Relaxed crystal structures

Sc4P3Te (P63/mmc), relaxed in r2SCAN:
{"group": "P6_3/mmc", "cell": {"a": 3.845, "c": 25.318}, "sites": [["Sc", "4e", 0, 0, 0.1721], ["Sc", "4f", "1/3", "2/3", 0.0574], ["P", "2a", 0, 0, 0], ["P", "4f", "1/3", "2/3", 0.6191], ["Te", "2c", "1/3", "2/3", 0.25]]}

Sc4P3Te (R-3m), relaxed in r2SCAN:
{"group": "R-3m", "cell": {"a": 3.843, "c": 38.132}, "sites": [["Te", "3a", 0, 0, 0], ["Sc", "6c", 0, 0, 0.1285], ["P", "6c", 0, 0, 0.2459], ["Sc", "6c", 0, 0, 0.3856], ["P", "3b", 0, 0, 0.5]]}

TlSc4Se3 (R-3m), relaxed in r2SCAN:
{"group": "R-3m", "cell": {"a": 3.791, "c": 41.474}, "sites": [["Tl", "3a", 0, 0, 0], ["Sc", "6c", 0, 0, 0.1276], ["Se", "6c", 0, 0, 0.2446], ["Sc", "6c", 0, 0, 0.3842], ["Se", "3b", 0, 0, 0.5]]}

Nb5Si3 (P63/mcm), no spin, relaxed in r2SCAN:
{"group": "P6_3/mcm", "cell": {"a": 7.557, "c": 5.25}, "sites": [["Nb", "4d", "1/3", "2/3", 0], ["Nb", "6g", 0.2507, 0, 0.25], ["Si", "6g", 0.607, 0, 0.25]]}

Sc5Si3 (P63/mcm), no spin, relaxed in r2SCAN:
{"group": "P6_3/mcm", "cell": {"a": 7.888, "c": 5.833}, "sites": [["Sc", "4d", "1/3", "2/3", 0], ["Sc", "6g", 0.242, 0, 0.25], ["Si", "6g", 0.6057, 0, 0.25]]}
